Relaxed point defects in PdPt4 (Immm)

Each is one defect in a periodic cell, named by the atoms that it adds and removes. Nearby atoms may have rearranged, and its site needn't be the most stable one. Unless it was free, the lattice is the bulk crystal's, which may come from another functional.

One interstitial H atom (HPd7Pt28, net moment 9 μB), relaxed in r2SCAN with the lattice free:
36
Lattice="-4.1686 1.9655 6.9702 -4.1686 1.9655 -6.9702 -2.8003 -7.9069 0" pbc="T T T"
Pt -5.567 -3.944 -5.579
Pt -5.56 0.055 -5.495
Pt -6.966 -5.897 -4.164
Pt -6.953 -1.98 -4.17
Pt -4.169 -1.967 -4.168
Pt -8.351 -3.942 -2.787
Pt -5.561 -3.944 -2.787
Pt -5.566 0.015 -2.76
Pt -2.796 0.03 -2.811
Pt -6.97 -5.915 -1.38
Pt -4.197 -5.931 -1.394
Pt -6.946 -1.983 -1.386
Pt -4.178 -1.969 -1.385
Pt -6.945 1.994 -1.383
Pd -2.798 -7.878 -0.002
Pd -5.582 -3.956 -0.002
Pd -2.841 -3.989 -0.002
Pd -8.358 -3.939 -0.002
H -1.415 -2.873 -0.002
Pd -8.292 -0.033 -0.002
Pd -5.55 0.007 -0.002
Pd -2.784 0.01 -0.002
Pt -6.97 -5.915 1.377
Pt -4.197 -5.931 1.391
Pt -6.946 -1.983 1.383
Pt -4.178 -1.969 1.382
Pt -6.945 1.994 1.38
Pt -8.351 -3.942 2.784
Pt -5.561 -3.944 2.784
Pt -5.566 0.015 2.757
Pt -2.796 0.03 2.808
Pt -6.966 -5.897 4.161
Pt -6.953 -1.98 4.167
Pt -4.169 -1.967 4.165
Pt -5.56 0.055 5.492
Pt -5.567 -3.944 5.576
